Relaxed surfaces of Na2CaSnS4 (I-4)

Miller indices refer to the conventional cell with roughly a = 6.5 Å, c = 10.3 Å. A slab's termination, or an adsorbate's site, needn't be the most stable one. Unless it was free, the lattice is the bulk crystal's, which may come from another functional.

A (001) slab (6 Ca, 12 Na, 24 S and 6 Sn atoms), relaxed in r2SCAN with the first 20 atoms held:
48
Lattice="9.0649 0 0 0 9.0649 0 0 0 31.8371" pbc="T T F"
Ca 0 0 13.116
Na 4.532 0 13.116
Na 0 4.532 13.116
Ca 4.532 4.532 13.116
S 2.254 0.261 14.597
S 2.279 4.271 14.597
S 6.786 4.794 14.597
S 6.811 8.804 14.597
Sn 2.266 2.266 15.919
Na 6.799 2.266 15.919
Na 2.266 6.799 15.919
Sn 6.799 6.799 15.919
S 0.261 2.279 17.24
S 4.271 2.254 17.24
S 4.794 6.811 17.24
S 8.804 6.786 17.24
Na 0 0 18.721
Ca 4.532 0 18.721
Ca 0 4.532 18.721
Na 4.532 4.532 18.721
Na 0 0 7.439
S 7.014 4.027 8.617
S 2.051 5.038 8.617
S 7.027 0.099 9.093
S 2.038 8.966 9.093
Ca 4.532 0 9.835
Na 1.909 2.723 10.038
Na 7.156 6.342 10.038
Sn 7.006 2.326 10.153
Sn 2.059 6.739 10.153
S 4.836 2.224 11.45
S 4.229 6.841 11.45
S 8.803 2.293 11.745
S 0.262 6.772 11.745
S 6.817 0.22 20.097
S 2.248 8.845 20.097
S 6.817 4.265 20.45
S 2.248 4.8 20.45
Sn 6.804 2.064 21.609
Sn 2.261 7.001 21.609
Ca 4.532 4.532 22.084
Na 2.08 1.008 22.623
Na 0 4.532 22.585
Na 6.985 8.057 22.623
S 4.764 2.031 22.863
S 4.301 7.034 22.863
S 8.606 1.965 23.103
S 0.459 7.099 23.103
